Relaxed structures from a DFT study of these cases:
- bis(tert-butylimido)bis(dimethylamido)molybdenum adsorbed on a full inhibitor layer of aniline (bound by aniline → C6H6N* + ½ H2; 2.6 per nm²) on bare Mo(110)
- the reaction [C6H5N]H* + Mo(NtBu)2(NMe2)2 → [C6H5N]Mo(NtBu)2(NMe2)* + HNMe2 (Mo(NtBu)2(NMe2)2 = bis(tert-butylimido)bis(dimethylamido)molybdenum) at a full inhibitor layer of aniline (bound by aniline → C6H6N* + ½ H2; 2.6 per nm²) on bare Mo(110)
- the reaction Mo(NtBu)2(NMe2)2 → Mo(NtBu)2(NMe2)* + NMe2* (Mo(NtBu)2(NMe2)2 = bis(tert-butylimido)bis(dimethylamido)molybdenum) at a full inhibitor layer of aniline (bound by aniline → C6H6N* + ½ H2; 2.6 per nm²) on bare Mo(110)
- the reaction Mo(NtBu)2(NMe2)2 → Mo(NtBu)(NMe2)2* + NtBu* (Mo(NtBu)2(NMe2)2 = bis(tert-butylimido)bis(dimethylamido)molybdenum) at a full inhibitor layer of aniline (bound by aniline → C6H6N* + ½ H2; 2.6 per nm²) on bare Mo(110)
- bis(tert-butylimido)bis(dimethylamido)molybdenum adsorbed on a full inhibitor layer of aniline (bound by aniline → C6H6N* + ½ H2; 2.6 per nm²), less one molecule per cell, on bare Mo(110)
- the reaction [C6H6N]* + Mo(NtBu)2(NMe2)2 → NMe2* + [C6H6N]Mo(NtBu)2(NMe2)* (Mo(NtBu)2(NMe2)2 = bis(tert-butylimido)bis(dimethylamido)molybdenum) at a full inhibitor layer of aniline (bound by aniline → C6H6N* + ½ H2; 2.6 per nm²), less one molecule per cell, on bare Mo(110)
- the reaction Mo(NtBu)2(NMe2)2 → Mo(NtBu)2(NMe2)* + NMe2* (Mo(NtBu)2(NMe2)2 = bis(tert-butylimido)bis(dimethylamido)molybdenum) at a full inhibitor layer of aniline (bound by aniline → C6H6N* + ½ H2; 2.6 per nm²), less one molecule per cell, on bare Mo(110)
- the reaction Mo(NtBu)2(NMe2)2 → Mo(NtBu)(NMe2)2* + NtBu* (Mo(NtBu)2(NMe2)2 = bis(tert-butylimido)bis(dimethylamido)molybdenum) at a full inhibitor layer of aniline (bound by aniline → C6H6N* + ½ H2; 2.6 per nm²), less one molecule per cell, on bare Mo(110)

They can include metastable forms and reference structures, such as a clean host or a free molecule. Learned potentials proposed many of the starting structures, and made any amorphous part.

A slab (C30H48Mo89N7), relaxed in r2SCAN+rVV10 with the first 44 atoms held:
174
Lattice="12.9631 0 0 -6.1003 11.8623 0 0 0 30" pbc="T T F"
Mo 6.482 0 6
Mo 9.15 0.539 6
Mo 11.819 1.078 6
Mo 1.525 1.618 6
Mo 4.194 2.157 6
Mo 6.863 2.696 6
Mo 9.532 3.235 6
Mo -0.762 3.774 6
Mo 1.906 4.314 6
Mo 4.575 4.853 6
Mo 7.244 5.392 6
Mo -3.05 5.931 6
Mo -0.381 6.47 6
Mo 2.288 7.01 6
Mo 4.957 7.549 6
Mo 7.625 8.088 6
Mo -2.669 8.627 6
Mo 0 9.166 6
Mo 2.669 9.706 6
Mo 5.338 10.245 6
Mo -4.957 10.784 6
Mo -2.288 11.323 6
Mo 0 0 8.223
Mo 2.669 0.539 8.223
Mo 5.338 1.078 8.223
Mo 8.007 1.618 8.223
Mo 10.676 2.157 8.223
Mo 0.381 2.696 8.223
Mo 3.05 3.235 8.223
Mo 5.719 3.774 8.223
Mo 8.388 4.314 8.223
Mo -1.906 4.853 8.223
Mo 0.763 5.392 8.223
Mo 3.431 5.931 8.223
Mo 6.1 6.47 8.223
Mo 8.769 7.01 8.223
Mo -1.525 7.549 8.223
Mo 1.144 8.088 8.223
Mo 3.813 8.627 8.223
Mo 6.482 9.166 8.223
Mo -3.813 9.706 8.223
Mo -1.144 10.245 8.223
Mo 1.525 10.784 8.223
Mo 4.194 11.323 8.223
Mo 11.821 1.053 10.439
Mo 1.537 1.57 10.402
Mo 6.877 2.7 10.436
Mo -0.783 3.799 10.45
Mo 4.576 4.863 10.432
Mo 9.889 5.951 10.439
Mo 4.944 7.538 10.39
Mo 0 9.187 10.445
Mo -4.94 10.756 10.446
Mo 6.483 0.043 10.464
Mo 9.172 0.54 10.521
Mo 4.193 2.169 10.465
Mo 9.546 3.225 10.452
Mo 1.911 4.314 10.473
Mo 7.224 5.397 10.461
Mo -0.365 6.476 10.51
Mo 2.283 7.003 10.454
Mo 7.608 8.078 10.464
Mo -2.671 8.614 10.464
Mo 2.64 9.729 10.469
Mo 5.332 10.242 10.472
Mo -2.263 11.328 10.465
Mo 0.485 2.666 12.493
Mo 2.678 0.544 12.571
Mo 3.009 3.281 12.579
Mo 5.632 3.772 12.62
Mo 8.446 4.316 12.596
Mo -1.847 4.844 12.636
Mo 3.427 5.947 12.634
Mo 6.147 6.491 12.624
Mo 8.775 6.951 12.642
Mo -1.585 7.584 12.591
Mo 3.925 8.588 12.58
Mo 6.519 9.165 12.596
Mo -3.857 9.666 12.571
Mo -1.114 10.277 12.562
Mo 1.526 10.77 12.619
Mo 5.341 1.074 12.689
Mo 8.009 1.704 12.73
Mo 10.781 2.121 12.723
Mo 1.163 8.103 12.723
Mo 6.859 11.807 12.682
Mo 0.706 5.478 12.788
Mo 4.139 11.346 12.754
N 7.439 5.763 14.281
N -0.648 4.568 14.403
N 2.699 10.593 14.396
C -0.528 3.144 14.545
C 7.11 4.37 14.506
C 0.971 1.138 14.597
C 0.829 2.604 14.628
C 2.695 9.171 14.59
C 8.185 3.402 14.707
C 3.993 8.545 14.749
C 11.483 0.865 14.834
C 6.521 1.569 14.807
C 5.457 2.557 14.802
C 5.756 3.965 14.798
C 4.047 7.09 14.759
H -1.949 8.497 14.793
C 12.812 0.285 14.879
H 1.959 0.757 14.901
C 7.894 2.003 14.93
C 11.288 2.304 14.861
C 2.859 6.298 14.875
C 1.561 6.976 14.862
C 1.494 8.422 14.892
H 1.587 3.2 15.139
H 9.11 3.802 15.107
H 7.867 6.184 15.111
H 4.982 6.666 15.118
H 6.283 0.585 15.203
H 4.492 2.262 15.201
H 5.054 4.664 15.226
H 4.777 9.115 15.242
H 2.46 11.127 15.231
H 10.695 0.261 15.28
H -0.945 5.034 15.262
H 0.648 8.932 15.338
H -4.21 9.244 15.279
H 2.921 5.351 15.403
H 0.751 6.449 15.355
H 6.866 11.207 15.395
H 8.581 1.425 15.539
H 10.488 2.72 15.463
H -1.21 7.213 15.821
C -1.844 8.098 15.833
C -4.012 8.958 16.33
N -3.146 7.797 16.376
H -1.337 8.893 16.404
H 7.982 8.748 16.79
H -3.563 9.824 16.84
H 0.459 4.625 16.961
H 5.908 5.568 17.187
H 7.11 3.466 17.278
H -0.551 3.244 17.412
H 8.846 3.464 17.643
N 7.957 5.362 17.605
H 6.72 7.072 17.632
C 0.033 4.078 17.804
C 6.676 6.001 17.842
Mo 9.57 6.484 17.838
C 7.895 3.938 17.882
N -1.97 5.442 17.87
H 0.335 6.773 18.229
H 0.858 3.678 18.399
C -0.837 5.001 18.663
H 7.665 3.748 18.942
H 6.344 5.874 18.884
C -0.022 6.221 19.102
N -3.57 7.398 19.318
H -3.142 10.028 19.473
H 11.024 3.368 19.565
H 0.844 5.913 19.693
H -0.642 6.889 19.702
H 7.47 9.166 19.813
C -1.359 4.237 19.884
H -1.766 9.164 20.175
C -2.807 9.448 20.335
H -0.529 3.892 20.504
H -2.004 4.882 20.482
C -3.68 8.198 20.504
C 7.816 8.607 20.685
H 7.189 7.722 20.799
H -2.865 10.078 21.225
H -2.161 7.11 21.607
H 7.699 9.236 21.571
C -3.21 7.39 21.718
H 9.162 6.479 21.818
H -3.316 7.978 22.632

A slab (C30H48Mo89N7), relaxed in r2SCAN+rVV10 with the first 44 atoms held:
174
Lattice="12.9631 0 0 -6.1003 11.8623 0 0 0 30" pbc="T T F"
Mo 6.482 0 6
Mo 9.15 0.539 6
Mo 11.819 1.078 6
Mo 1.525 1.618 6
Mo 4.194 2.157 6
Mo 6.863 2.696 6
Mo 9.532 3.235 6
Mo -0.762 3.774 6
Mo 1.906 4.314 6
Mo 4.575 4.853 6
Mo 7.244 5.392 6
Mo -3.05 5.931 6
Mo -0.381 6.47 6
Mo 2.288 7.01 6
Mo 4.957 7.549 6
Mo 7.625 8.088 6
Mo -2.669 8.627 6
Mo 0 9.166 6
Mo 2.669 9.706 6
Mo 5.338 10.245 6
Mo -4.957 10.784 6
Mo -2.288 11.323 6
Mo 0 0 8.223
Mo 2.669 0.539 8.223
Mo 5.338 1.078 8.223
Mo 8.007 1.618 8.223
Mo 10.676 2.157 8.223
Mo 0.381 2.696 8.223
Mo 3.05 3.235 8.223
Mo 5.719 3.774 8.223
Mo 8.388 4.314 8.223
Mo -1.906 4.853 8.223
Mo 0.763 5.392 8.223
Mo 3.431 5.931 8.223
Mo 6.1 6.47 8.223
Mo 8.769 7.01 8.223
Mo -1.525 7.549 8.223
Mo 1.144 8.088 8.223
Mo 3.813 8.627 8.223
Mo 6.482 9.166 8.223
Mo -3.813 9.706 8.223
Mo -1.144 10.245 8.223
Mo 1.525 10.784 8.223
Mo 4.194 11.323 8.223
Mo 11.822 1.053 10.44
Mo 1.536 1.57 10.404
Mo 6.877 2.7 10.436
Mo 9.545 3.224 10.45
Mo 4.577 4.864 10.432
Mo 9.889 5.95 10.44
Mo 4.944 7.538 10.391
Mo 0 9.186 10.443
Mo -4.94 10.757 10.446
Mo 6.483 0.043 10.464
Mo 9.172 0.54 10.52
Mo 4.193 2.17 10.465
Mo -0.784 3.797 10.45
Mo 1.911 4.313 10.474
Mo 7.223 5.397 10.46
Mo -0.365 6.474 10.509
Mo 2.283 7.003 10.454
Mo 7.609 8.079 10.465
Mo -2.67 8.615 10.463
Mo 2.64 9.728 10.468
Mo 5.332 10.242 10.473
Mo -2.262 11.328 10.466
Mo 0.486 2.666 12.501
Mo 2.68 0.543 12.571
Mo 3.012 3.28 12.578
Mo 5.631 3.771 12.62
Mo 8.441 4.321 12.599
Mo -1.849 4.843 12.634
Mo 3.427 5.946 12.639
Mo 6.147 6.492 12.625
Mo 8.779 6.957 12.637
Mo -1.581 7.584 12.591
Mo 3.927 8.59 12.578
Mo 6.523 9.167 12.597
Mo -3.855 9.668 12.574
Mo -1.115 10.273 12.563
Mo 1.524 10.768 12.618
Mo 5.341 1.073 12.69
Mo 8.008 1.703 12.728
Mo 10.778 2.121 12.717
Mo 1.166 8.102 12.721
Mo 6.858 11.809 12.686
Mo 0.702 5.474 12.784
Mo 4.138 11.346 12.752
N 7.446 5.756 14.279
N -0.662 4.569 14.407
N 2.697 10.593 14.395
C 7.112 4.367 14.511
C 0.963 1.144 14.609
C 0.815 2.608 14.642
C -0.541 3.145 14.552
C 2.7 9.17 14.589
C 8.186 3.399 14.709
C 4.002 8.552 14.748
C 11.475 0.861 14.826
C 6.519 1.567 14.804
C 5.456 2.557 14.799
C 5.757 3.965 14.797
C 1.583 6.969 14.85
C 4.067 7.098 14.758
H -1.925 8.337 14.842
C 12.807 0.286 14.883
H 1.952 0.766 14.911
C 7.894 1.999 14.927
C 11.274 2.3 14.853
C 2.885 6.299 14.873
C 1.503 8.413 14.888
H 1.574 3.21 15.144
H 9.111 3.798 15.11
H 7.899 6.175 15.098
H 5.005 6.681 15.115
H 6.281 0.584 15.201
H 4.491 2.263 15.2
H 5.057 4.665 15.227
H 4.784 9.127 15.236
H 2.458 11.125 15.231
H 10.687 0.255 15.269
H -0.976 5.033 15.26
H 0.774 6.433 15.332
H 0.65 8.915 15.329
H -4.155 9.124 15.336
H 2.949 5.355 15.407
H 6.861 11.208 15.4
H 8.58 1.42 15.537
H 10.47 2.71 15.453
H -1.201 7.038 15.86
C -1.836 7.921 15.875
N -3.144 7.614 16.397
C -4 8.785 16.377
H -1.334 8.707 16.464
H 7.975 8.562 16.788
H 0.454 4.778 16.909
H -3.564 9.619 16.948
H 6.987 3.382 17.265
H 5.85 5.521 17.259
H -0.981 2.79 17.389
H 8.723 3.313 17.621
N 7.897 5.239 17.644
H 6.716 6.986 17.734
C 7.79 3.81 17.878
C 0.382 5.105 17.948
N -2.041 5.194 17.87
C 6.639 5.912 17.915
Mo 9.548 6.302 17.861
H 0.433 6.196 17.977
C -1.014 3.082 18.439
H 1.242 4.702 18.489
C -0.922 4.606 18.581
H 11.017 2.716 18.874
H 7.557 3.598 18.933
H -0.178 2.605 18.957
H 6.317 5.766 18.957
N -3.562 7.228 19.337
H 8.019 9.493 19.544
H -2.421 9.612 19.677
C -0.968 4.999 20.057
H -0.916 6.084 20.163
H 7.146 8.203 20.387
C 8.012 8.865 20.436
H -1.901 4.659 20.51
C -3.657 8.043 20.516
H -0.131 4.551 20.596
H -1.521 8.408 20.61
C -2.447 8.982 20.568
H 7.911 9.508 21.314
H -2.499 9.625 21.45
H 8.437 6.453 21.704
H -2.765 6.569 21.834
C 9.277 7.147 21.759
H -3.792 7.754 22.661

A slab (C30H48Mo89N7), relaxed in r2SCAN+rVV10 with the first 44 atoms held:
174
Lattice="12.9631 0 0 -6.1003 11.8623 0 0 0 30" pbc="T T F"
Mo 6.482 0 6
Mo 9.15 0.539 6
Mo 11.819 1.078 6
Mo 1.525 1.618 6
Mo 4.194 2.157 6
Mo 6.863 2.696 6
Mo 9.532 3.235 6
Mo -0.762 3.774 6
Mo 1.906 4.314 6
Mo 4.575 4.853 6
Mo 7.244 5.392 6
Mo -3.05 5.931 6
Mo -0.381 6.47 6
Mo 2.288 7.01 6
Mo 4.957 7.549 6
Mo 7.625 8.088 6
Mo -2.669 8.627 6
Mo 0 9.166 6
Mo 2.669 9.706 6
Mo 5.338 10.245 6
Mo -4.957 10.784 6
Mo -2.288 11.323 6
Mo 0 0 8.223
Mo 2.669 0.539 8.223
Mo 5.338 1.078 8.223
Mo 8.007 1.618 8.223
Mo 10.676 2.157 8.223
Mo 0.381 2.696 8.223
Mo 3.05 3.235 8.223
Mo 5.719 3.774 8.223
Mo 8.388 4.314 8.223
Mo -1.906 4.853 8.223
Mo 0.763 5.392 8.223
Mo 3.431 5.931 8.223
Mo 6.1 6.47 8.223
Mo 8.769 7.01 8.223
Mo -1.525 7.549 8.223
Mo 1.144 8.088 8.223
Mo 3.813 8.627 8.223
Mo 6.482 9.166 8.223
Mo -3.813 9.706 8.223
Mo -1.144 10.245 8.223
Mo 1.525 10.784 8.223
Mo 4.194 11.323 8.223
Mo 6.475 0.032 10.45
Mo 11.819 1.049 10.45
Mo 1.531 1.563 10.409
Mo 4.188 2.17 10.444
Mo 6.876 2.706 10.429
Mo 9.543 3.229 10.448
Mo 4.581 4.864 10.418
Mo 9.885 5.945 10.428
Mo 2.29 6.998 10.445
Mo 4.961 7.556 10.391
Mo 0.01 9.185 10.426
Mo 9.171 0.545 10.512
Mo -0.782 3.8 10.462
Mo 1.903 4.299 10.47
Mo 7.221 5.396 10.455
Mo -0.37 6.466 10.483
Mo 7.621 8.099 10.498
Mo -2.668 8.622 10.472
Mo 2.651 9.734 10.465
Mo 5.328 10.245 10.481
Mo -4.962 10.739 10.467
Mo -2.288 11.303 10.473
Mo 2.657 0.569 12.516
Mo 0.478 2.664 12.517
Mo -1.568 7.527 12.532
Mo 3.008 3.28 12.566
Mo 5.611 3.773 12.601
Mo 8.441 4.321 12.597
Mo -1.843 4.847 12.641
Mo 3.403 5.951 12.586
Mo 6.156 6.493 12.62
Mo 8.78 6.952 12.642
Mo 3.928 8.571 12.575
Mo -1.134 10.285 12.606
Mo 1.518 10.78 12.595
Mo 5.343 1.082 12.653
Mo 7.996 1.704 12.719
Mo 10.755 2.128 12.72
Mo 1.128 8.131 12.655
Mo 6.576 9.136 12.728
Mo 6.834 11.807 12.675
Mo 0.771 5.509 12.847
Mo -3.786 9.629 12.772
Mo 4.131 11.353 12.764
N 7.409 5.733 14.244
N -0.628 4.619 14.406
N -2.278 9.895 14.416
N 2.68 10.618 14.39
C 7.066 4.353 14.487
C 0.875 1.168 14.639
C -0.552 3.195 14.557
C 3.753 7.014 14.646
C 2.58 9.199 14.565
C 0.781 2.626 14.669
C 8.134 3.38 14.694
H -1.97 7.78 14.685
C 3.803 8.47 14.718
H 3.787 0.117 14.752
C 11.377 0.953 14.832
C 6.466 1.558 14.776
C 5.407 2.554 14.784
C 5.712 3.96 14.785
C 2.478 6.298 14.78
C 1.254 7.103 14.84
C 1.329 8.548 14.83
C 12.692 0.348 14.864
C 7.842 1.984 14.916
C 11.233 2.394 14.862
H 1.832 0.753 14.952
H 9.06 3.768 15.091
H 7.739 6.239 15.081
H 4.621 6.53 15.085
H 6.231 0.577 15.178
H 4.442 2.269 15.193
H 1.56 3.205 15.165
H 5.019 4.662 15.226
H 4.639 8.948 15.203
H 0.514 9.144 15.214
H 2.406 11.156 15.211
H 10.577 0.369 15.283
H -0.879 5.105 15.266
C -2.048 8.726 15.257
C -2.275 11.041 15.325
H 2.497 5.394 15.383
H 0.406 6.685 15.371
H 6.733 11.258 15.358
H 8.517 1.411 15.543
H 10.443 2.834 15.458
H 9.857 5.554 15.764
H -2.885 8.552 15.942
H -1.145 8.837 15.874
H -1.348 11.066 15.92
H -3.13 10.992 16.006
Mo 7.473 8.842 16.392
C -2.848 5.795 16.798
H -2.068 6.559 16.776
N 8.156 7.253 16.757
H 7.56 4.671 16.988
H 3.932 9.975 17.027
N 5.657 8.784 17.107
H 2.426 0.876 17.213
H 5.451 10.881 17.168
H -2.44 4.904 17.283
H 5.502 6.699 17.299
H 3.956 7.57 17.314
N -4.761 10.189 17.254
H 0.692 0.868 17.546
C 4.929 9.981 17.49
C 8.889 6.304 17.571
C 5.003 7.602 17.64
C 7.947 5.135 17.896
C 1.673 0.633 17.964
H -2.221 10.727 18.005
C -4.351 11.018 18.371
H 8.481 4.375 18.471
H 7.104 5.488 18.493
H -2.923 7.775 18.646
H 4.79 10.018 18.579
H 5.014 7.624 18.74
H 1.848 1.266 18.837
C -2.927 10.684 18.833
C 9.354 6.96 18.87
H -2.89 9.688 19.272
H 6.649 11.133 19.297
H 8.502 7.362 19.423
H -3.092 6.232 19.5
C -5.316 10.772 19.54
H -2.61 11.402 19.592
H 7.589 9.706 19.763
H -4.964 11.3 20.429

A slab (C30H48Mo89N7), relaxed in r2SCAN+rVV10 with the first 44 atoms held:
174
Lattice="12.9631 0 0 -6.1003 11.8623 0 0 0 30" pbc="T T F"
Mo 6.482 0 6
Mo 9.15 0.539 6
Mo 11.819 1.078 6
Mo 1.525 1.618 6
Mo 4.194 2.157 6
Mo 6.863 2.696 6
Mo 9.532 3.235 6
Mo -0.762 3.774 6
Mo 1.906 4.314 6
Mo 4.575 4.853 6
Mo 7.244 5.392 6
Mo -3.05 5.931 6
Mo -0.381 6.47 6
Mo 2.288 7.01 6
Mo 4.957 7.549 6
Mo 7.625 8.088 6
Mo -2.669 8.627 6
Mo 0 9.166 6
Mo 2.669 9.706 6
Mo 5.338 10.245 6
Mo -4.957 10.784 6
Mo -2.288 11.323 6
Mo 0 0 8.223
Mo 2.669 0.539 8.223
Mo 5.338 1.078 8.223
Mo 8.007 1.618 8.223
Mo 10.676 2.157 8.223
Mo 0.381 2.696 8.223
Mo 3.05 3.235 8.223
Mo 5.719 3.774 8.223
Mo 8.388 4.314 8.223
Mo -1.906 4.853 8.223
Mo 0.763 5.392 8.223
Mo 3.431 5.931 8.223
Mo 6.1 6.47 8.223
Mo 8.769 7.01 8.223
Mo -1.525 7.549 8.223
Mo 1.144 8.088 8.223
Mo 3.813 8.627 8.223
Mo 6.482 9.166 8.223
Mo -3.813 9.706 8.223
Mo -1.144 10.245 8.223
Mo 1.525 10.784 8.223
Mo 4.194 11.323 8.223
Mo 11.82 1.05 10.449
Mo 1.531 1.563 10.409
Mo 4.188 2.169 10.444
Mo 6.876 2.705 10.429
Mo 9.544 3.228 10.448
Mo 4.58 4.862 10.418
Mo 9.883 5.946 10.429
Mo 2.29 6.999 10.443
Mo 4.961 7.555 10.39
Mo 0.009 9.185 10.427
Mo 6.475 0.031 10.45
Mo 9.17 0.544 10.511
Mo -0.782 3.801 10.46
Mo 1.905 4.299 10.469
Mo 7.221 5.395 10.455
Mo -0.369 6.466 10.483
Mo 7.622 8.1 10.498
Mo -2.668 8.622 10.473
Mo 2.651 9.734 10.464
Mo 5.329 10.245 10.481
Mo -4.961 10.74 10.468
Mo -2.288 11.303 10.474
Mo 2.655 0.573 12.516
Mo 0.477 2.668 12.511
Mo -1.567 7.527 12.533
Mo 3.008 3.281 12.569
Mo 5.612 3.77 12.602
Mo 8.441 4.32 12.596
Mo -1.842 4.847 12.64
Mo 3.404 5.949 12.585
Mo 6.156 6.49 12.62
Mo 8.777 6.953 12.646
Mo 3.929 8.57 12.571
Mo -1.133 10.282 12.607
Mo 1.521 10.778 12.595
Mo 5.344 1.079 12.653
Mo 7.999 1.701 12.718
Mo 10.756 2.127 12.719
Mo 1.13 8.13 12.655
Mo 6.578 9.135 12.726
Mo 6.833 11.805 12.68
Mo 0.77 5.509 12.843
Mo -3.788 9.628 12.778
Mo 4.136 11.351 12.761
N 7.41 5.727 14.243
N -0.62 4.621 14.403
N -2.27 9.885 14.419
N 2.689 10.616 14.387
C 7.069 4.346 14.487
C 0.892 1.172 14.626
C -0.54 3.197 14.552
C 3.763 7.012 14.645
C 2.591 9.198 14.563
C 0.796 2.63 14.659
C 8.138 3.374 14.693
H -2.017 7.761 14.678
C 3.814 8.468 14.714
H 3.82 0.105 14.767
C 11.394 0.953 14.831
C 6.471 1.552 14.777
C 5.411 2.547 14.785
C 5.716 3.953 14.786
C 2.489 6.299 14.781
C 1.264 7.103 14.841
C 1.34 8.547 14.83
C 12.711 0.35 14.863
H 1.851 0.758 14.937
C 7.847 1.978 14.915
C 11.246 2.393 14.86
H 9.065 3.76 15.09
H 7.746 6.232 15.078
H 4.632 6.527 15.08
H 6.237 0.571 15.179
H 4.447 2.262 15.194
H 1.574 3.209 15.158
H 5.023 4.655 15.228
H 4.652 8.947 15.193
H 0.528 9.146 15.216
H 2.417 11.154 15.209
H 10.596 0.367 15.283
H -0.872 5.106 15.263
C -2.037 8.711 15.252
C -2.244 11.025 15.333
H 2.506 5.393 15.381
H 0.416 6.685 15.372
H 6.756 11.265 15.364
H 8.523 1.404 15.54
H 10.459 2.832 15.462
H 9.87 5.538 15.752
H -1.109 8.793 15.833
H -1.312 11.036 15.921
H -2.851 8.562 15.971
H -3.093 10.981 16.021
Mo 7.499 8.838 16.354
N 8.18 7.252 16.733
C -2.834 5.782 16.785
H -2.049 6.54 16.761
H 7.564 4.677 16.982
H 3.958 9.961 17.009
N 5.688 8.778 17.08
H 5.473 10.874 17.144
H 2.485 0.861 17.202
N -4.742 10.186 17.22
H -2.432 4.89 17.275
H 5.536 6.692 17.269
H 3.99 7.561 17.302
H 0.745 0.877 17.505
C 4.956 9.972 17.467
C 8.905 6.303 17.555
C 5.041 7.594 17.618
C 1.714 0.627 17.939
C 7.956 5.142 17.887
H -2.209 10.663 18.008
C -4.337 11.009 18.345
H 8.487 4.38 18.463
H 7.118 5.503 18.485
H -2.892 7.768 18.622
H 4.822 10.007 18.557
H 5.063 7.614 18.717
H 1.883 1.254 18.817
C -2.925 10.654 18.828
C 9.374 6.962 18.85
H -2.916 9.668 19.29
H 6.656 11.172 19.25
H 8.526 7.378 19.398
H -3.081 6.233 19.487
C -5.323 10.78 19.5
H -2.601 11.382 19.576
H 7.55 9.713 19.713
H -4.966 11.29 20.398

A slab (C18H18Mo88N3), relaxed in r2SCAN+rVV10 with the first 44 atoms held:
127
Lattice="12.9631 0 0 -6.1003 11.8623 0 0 0 22.5" pbc="T T F"
Mo 6.482 0 6
Mo 9.15 0.539 6
Mo 11.819 1.078 6
Mo 1.525 1.618 6
Mo 4.194 2.157 6
Mo 6.863 2.696 6
Mo 9.532 3.235 6
Mo -0.762 3.774 6
Mo 1.906 4.314 6
Mo 4.575 4.853 6
Mo 7.244 5.392 6
Mo -3.05 5.931 6
Mo -0.381 6.47 6
Mo 2.288 7.01 6
Mo 4.957 7.549 6
Mo 7.625 8.088 6
Mo -2.669 8.627 6
Mo 0 9.166 6
Mo 2.669 9.706 6
Mo 5.338 10.245 6
Mo -4.957 10.784 6
Mo -2.288 11.323 6
Mo 0 0 8.223
Mo 2.669 0.539 8.223
Mo 5.338 1.078 8.223
Mo 8.007 1.618 8.223
Mo 10.676 2.157 8.223
Mo 0.381 2.696 8.223
Mo 3.05 3.235 8.223
Mo 5.719 3.774 8.223
Mo 8.388 4.314 8.223
Mo -1.906 4.853 8.223
Mo 0.763 5.392 8.223
Mo 3.431 5.931 8.223
Mo 6.1 6.47 8.223
Mo 8.769 7.01 8.223
Mo -1.525 7.549 8.223
Mo 1.144 8.088 8.223
Mo 3.813 8.627 8.223
Mo 6.482 9.166 8.223
Mo -3.813 9.706 8.223
Mo -1.144 10.245 8.223
Mo 1.525 10.784 8.223
Mo 4.194 11.323 8.223
Mo 11.819 1.054 10.443
Mo 1.538 1.565 10.405
Mo 6.879 2.702 10.43
Mo 4.577 4.862 10.423
Mo 9.889 5.951 10.432
Mo 4.941 7.542 10.388
Mo -0.003 9.188 10.44
Mo -4.947 10.757 10.441
Mo 6.483 0.045 10.462
Mo 9.174 0.542 10.521
Mo 4.194 2.167 10.466
Mo 9.551 3.233 10.456
Mo -0.775 3.801 10.458
Mo 1.912 4.304 10.47
Mo 7.225 5.402 10.459
Mo -0.367 6.471 10.49
Mo 2.283 6.999 10.457
Mo 7.608 8.08 10.464
Mo -2.678 8.609 10.466
Mo 2.644 9.728 10.476
Mo 5.326 10.239 10.477
Mo -2.263 11.322 10.472
Mo 0.49 2.664 12.497
Mo 2.675 0.536 12.574
Mo 3.015 3.275 12.571
Mo 5.637 3.791 12.614
Mo 8.47 4.307 12.576
Mo 3.402 5.961 12.609
Mo 6.159 6.497 12.61
Mo -1.592 7.554 12.566
Mo 3.914 8.565 12.621
Mo 6.516 9.151 12.602
Mo -3.859 9.647 12.576
Mo -1.134 10.269 12.562
Mo 1.521 10.788 12.613
Mo 5.339 1.08 12.682
Mo 8.01 1.714 12.728
Mo 10.786 2.116 12.725
Mo -1.828 4.858 12.651
Mo 8.772 6.945 12.684
Mo 1.106 8.135 12.695
Mo 6.86 11.8 12.676
Mo 0.76 5.498 12.842
Mo 4.134 11.34 12.762
N 7.394 5.823 14.299
N -0.614 4.561 14.413
N 2.663 10.623 14.404
C 7.092 4.413 14.489
C 0.971 1.12 14.605
C 0.838 2.583 14.637
C -0.512 3.134 14.552
C 2.577 9.204 14.593
C 8.171 3.449 14.707
C 3.78 7.039 14.704
C 11.478 0.863 14.822
C 6.521 1.6 14.797
C 5.451 2.583 14.789
C 5.743 3.991 14.793
C 2.517 6.313 14.817
C 3.825 8.498 14.779
C 12.805 0.274 14.872
H 1.954 0.729 14.91
C 7.887 2.048 14.932
C 11.294 2.304 14.86
C 1.282 7.093 14.878
C 1.328 8.536 14.875
H 1.602 3.175 15.141
H 9.1 3.848 15.1
H 4.652 6.552 15.13
H 6.287 0.617 15.197
H 4.489 2.281 15.19
H 5.044 4.679 15.247
H 7.642 6.298 15.169
H 2.408 11.169 15.226
H 10.688 0.263 15.269
H -0.863 5.039 15.278
H 4.614 8.992 15.337
H 0.496 9.103 15.273
H 2.54 5.39 15.389
H 0.435 6.652 15.39
H 6.851 11.191 15.379
H 8.575 1.475 15.543
H 10.496 2.719 15.465
